Relaxed surfaces of MgZr2N3 (Immm)

Miller indices refer to the conventional cell with roughly a = 3.2 Å, b = 9.7 Å, c = 4.5 Å. A slab's termination, or an adsorbate's site, needn't be the most stable one. Unless it was free, the lattice is the bulk crystal's, which may come from another functional.

A (001) slab (5 Mg, 15 N and 10 Zr atoms), relaxed in r2SCAN:
30
Lattice="3.2052 0 0 0 9.6514 0 0 0 23.9883" pbc="T T F"
N 0 0 7.457
N 0 3.152 7.524
Mg 1.603 4.826 7.524
N 0 6.499 7.524
Zr 1.603 1.62 7.606
Zr 1.603 8.031 7.606
N 1.603 1.588 9.693
N 1.603 8.063 9.693
Mg 0 0 9.752
Zr 0 3.278 9.786
N 1.603 4.826 9.753
Zr 0 6.374 9.786
N 0 0 11.994
Zr 1.603 1.573 11.994
N 0 3.217 11.994
Mg 1.603 4.826 11.994
N 0 6.434 11.994
Zr 1.603 8.079 11.994
Mg 0 0 14.236
Zr 0 3.278 14.202
N 1.603 4.826 14.235
Zr 0 6.374 14.202
N 1.603 1.588 14.295
N 1.603 8.063 14.295
Zr 1.603 1.62 16.382
Zr 1.603 8.031 16.382
N 0 0 16.532
N 0 3.152 16.464
Mg 1.603 4.826 16.465
N 0 6.499 16.464

A (130) slab (5 Mg, 15 N and 10 Zr atoms), relaxed in r2SCAN:
30
Lattice="4.4941 0 0 -2.2471 6.8119 0 0 0 24.1302" pbc="T T F"
N 0 4.566 7.523
N 2.247 6.754 7.492
Zr 2.247 0.036 7.629
Mg 0 2.238 7.612
N 2.247 2.27 7.575
Zr 2.247 4.521 7.6
N 2.247 0.02 9.722
N 2.247 4.53 9.729
Mg 0 0.021 9.81
N 0 2.257 9.816
Zr 2.247 2.256 9.836
Zr 0 4.533 9.842
Zr 0 6.78 12.047
N 2.247 6.795 12.037
Zr 0 2.319 12.083
N 2.247 2.304 12.093
N 0 4.55 12.065
Mg 2.247 4.55 12.065
Zr 0 0.031 14.294
N 2.247 0.03 14.314
Mg 2.247 2.266 14.32
Zr 0 4.566 14.288
N 0 2.267 14.408
N 2.247 4.569 14.401
Mg 2.247 0.049 16.518
Zr 0 2.251 16.501
Zr 2.247 4.579 16.531
N 0 0.017 16.555
N 2.247 2.346 16.638
N 0 4.533 16.607

A (150) slab (14 Mg, 42 N and 28 Zr atoms), relaxed in r2SCAN:
84
Lattice="4.4941 0 0 0 18.7079 0 0 0 26.575" pbc="T T F"
N 2.247 0.246 7.554
Mg 0 0.293 7.568
N 0 2.358 8.05
N 2.247 11.778 8.023
Zr 2.247 2.291 8.129
Zr 0 11.811 8.15
N 2.247 4.459 8.601
N 0 13.806 8.649
Zr 0 4.483 8.742
Zr 2.247 13.833 8.776
N 0 6.616 9.226
N 2.247 15.94 9.247
Mg 2.247 6.564 9.271
Mg 0 15.903 9.304
Zr 2.247 18.08 9.459
N 0 18.128 9.609
N 2.247 8.741 9.736
Zr 0 8.67 9.773
Zr 2.247 10.923 10.119
N 0 10.973 10.109
N 2.247 1.671 10.185
Zr 0 1.689 10.287
N 0 3.901 10.769
Mg 2.247 3.899 10.847
N 2.247 13.251 10.774
Mg 0 13.25 10.878
Zr 0 6.034 11.433
N 2.247 6.046 11.41
N 0 15.428 11.418
Zr 2.247 15.463 11.444
N 0 8.286 11.882
N 2.247 17.645 11.866
Zr 0 17.66 11.928
Zr 2.247 8.267 11.98
N 0 1.113 12.432
Mg 2.247 1.099 12.39
Mg 0 10.463 12.413
N 2.247 10.469 12.408
Zr 0 3.283 12.957
N 2.247 3.301 12.963
Zr 2.247 12.617 12.957
N 0 12.656 12.964
N 0 5.541 13.612
Zr 2.247 5.559 13.618
Zr 0 14.932 13.618
N 2.247 14.894 13.611
N 2.247 7.729 14.143
Mg 0 7.742 14.185
N 0 17.081 14.167
Mg 2.247 17.086 14.162
Zr 0 0.575 14.595
Zr 2.247 9.89 14.647
N 2.247 0.556 14.693
N 0 9.904 14.709
Zr 2.247 2.807 15.142
Zr 0 12.086 15.131
N 0 2.796 15.165
N 2.247 12.121 15.157
Mg 0 4.942 15.728
Mg 2.247 14.299 15.697
N 2.247 4.941 15.806
N 0 14.298 15.801
Zr 2.247 7.152 16.288
N 0 7.171 16.39
Zr 0 16.627 16.456
N 2.247 16.576 16.466
N 0 0.1 16.839
Zr 2.247 0.172 16.802
N 2.247 9.421 16.966
Zr 0 9.469 17.116
N 2.247 2.225 17.349
Mg 0 2.277 17.304
N 0 11.609 17.328
Mg 2.247 11.647 17.271
Zr 2.247 4.359 17.833
Zr 0 13.717 17.799
N 2.247 13.743 17.926
N 0 4.382 17.974
Zr 0 6.551 18.446
Zr 2.247 15.738 18.425
N 2.247 6.484 18.525
N 0 15.772 18.552
Mg 2.247 8.548 19.007
N 0 8.596 19.021
